Relaxed structures: Bi2Te3 on GaSe

In the stack, the two sheets are strained by up to about 3% to share a cell.

The stack (Bi6Ga8Se8Te9), relaxed in r2SCAN+rVV10:
31
Lattice="7.5361 0 0 -3.768 6.5264 0 0 0 29.9246" pbc="T T F"
Se 0.001 2.176 7.009
Se 3.768 2.175 7.007
Se -1.884 5.438 7.008
Se 1.883 5.44 7.008
Ga 3.766 0.001 8.161
Ga -1.884 3.262 8.161
Ga 1.886 3.264 8.161
Ga -3.768 6.525 8.16
Ga 3.765 0.002 10.595
Ga 1.888 3.264 10.593
Ga 5.65 3.263 10.594
Ga 3.769 6.524 10.592
Se 0.01 2.174 11.741
Se 1.877 5.445 11.75
Se 3.77 2.177 11.763
Se -1.887 5.433 11.755
Te 2.827 0.176 15.356
Te -0.96 2.347 15.367
Te 2.83 4.513 15.36
Bi 0.31 0.169 17.092
Bi 4.078 2.346 17.09
Bi 0.31 4.522 17.092
Te 5.336 0.167 19.149
Te 1.562 2.345 19.15
Te -2.201 4.523 19.148
Bi 2.822 0.17 21.208
Bi -0.945 2.345 21.208
Bi 2.821 4.521 21.208
Te 0.309 0.17 22.935
Te 4.078 2.346 22.935
Te 0.31 4.521 22.935
